Relaxed crystal structures

LaMnGe (P4/nmm), relaxed in r2SCAN:
{"group": "P4/nmm", "origin": 2, "cell": {"a": 4.255, "c": 7.585}, "sites": [["La", "2c", 0.25, 0.25, 0.3354], ["Mn", "2a", 0.75, 0.25, 0], ["Ge", "2c", 0.25, 0.25, 0.7981]]}

LaMnPb (P4/nmm), relaxed in r2SCAN:
{"group": "P4/nmm", "origin": 2, "cell": {"a": 4.54, "c": 7.98}, "sites": [["La", "2c", 0.25, 0.25, 0.3471], ["Mn", "2a", 0.75, 0.25, 0], ["Pb", "2c", 0.25, 0.25, 0.7786]]}

LaMnGa (P4/nmm), relaxed in r2SCAN:
{"group": "P4/nmm", "origin": 2, "cell": {"a": 4.385, "c": 7.375}, "sites": [["La", "2c", 0.25, 0.25, 0.3212], ["Mn", "2a", 0.75, 0.25, 0], ["Ga", "2c", 0.25, 0.25, 0.7896]]}

LaMnTl (P4/nmm), relaxed in r2SCAN:
{"group": "P4/nmm", "origin": 2, "cell": {"a": 4.668, "c": 7.473}, "sites": [["La", "2c", 0.25, 0.25, 0.3148], ["Mn", "2a", 0.75, 0.25, 0], ["Tl", "2c", 0.25, 0.25, 0.7705]]}

LaTiGe (P4/nmm), relaxed in r2SCAN:
{"group": "P4/nmm", "origin": 2, "cell": {"a": 4.154, "c": 8.29}, "sites": [["La", "2c", 0.25, 0.25, 0.3487], ["Ti", "2a", 0.75, 0.25, 0], ["Ge", "2c", 0.25, 0.25, 0.7881]]}

LaVGe (P4/nmm), relaxed in r2SCAN:
{"group": "P4/nmm", "origin": 2, "cell": {"a": 4.461, "c": 7.12}, "sites": [["La", "2c", 0.25, 0.25, 0.3201], ["V", "2a", 0.75, 0.25, 0], ["Ge", "2c", 0.25, 0.25, 0.7929]]}

LaMnSb (P4/nmm), relaxed in r2SCAN:
{"group": "P4/nmm", "origin": 2, "cell": {"a": 4.417, "c": 7.978}, "sites": [["La", "2c", 0.25, 0.25, 0.3424], ["Mn", "2a", 0.75, 0.25, 0], ["Sb", "2c", 0.25, 0.25, 0.7792]]}

LaMnZn (P4/nmm), relaxed in r2SCAN:
{"group": "P4/nmm", "origin": 2, "cell": {"a": 4.38, "c": 7.348}, "sites": [["La", "2c", 0.25, 0.25, 0.3391], ["Mn", "2a", 0.75, 0.25, 0], ["Zn", "2c", 0.25, 0.25, 0.8036]]}

LaCoSi (P4/nmm), relaxed in r2SCAN:
{"group": "P4/nmm", "origin": 2, "cell": {"a": 4.054, "c": 7.387}, "sites": [["La", "2c", 0.25, 0.25, 0.3039], ["Co", "2a", 0.75, 0.25, 0], ["Si", "2c", 0.25, 0.25, 0.8444]]}
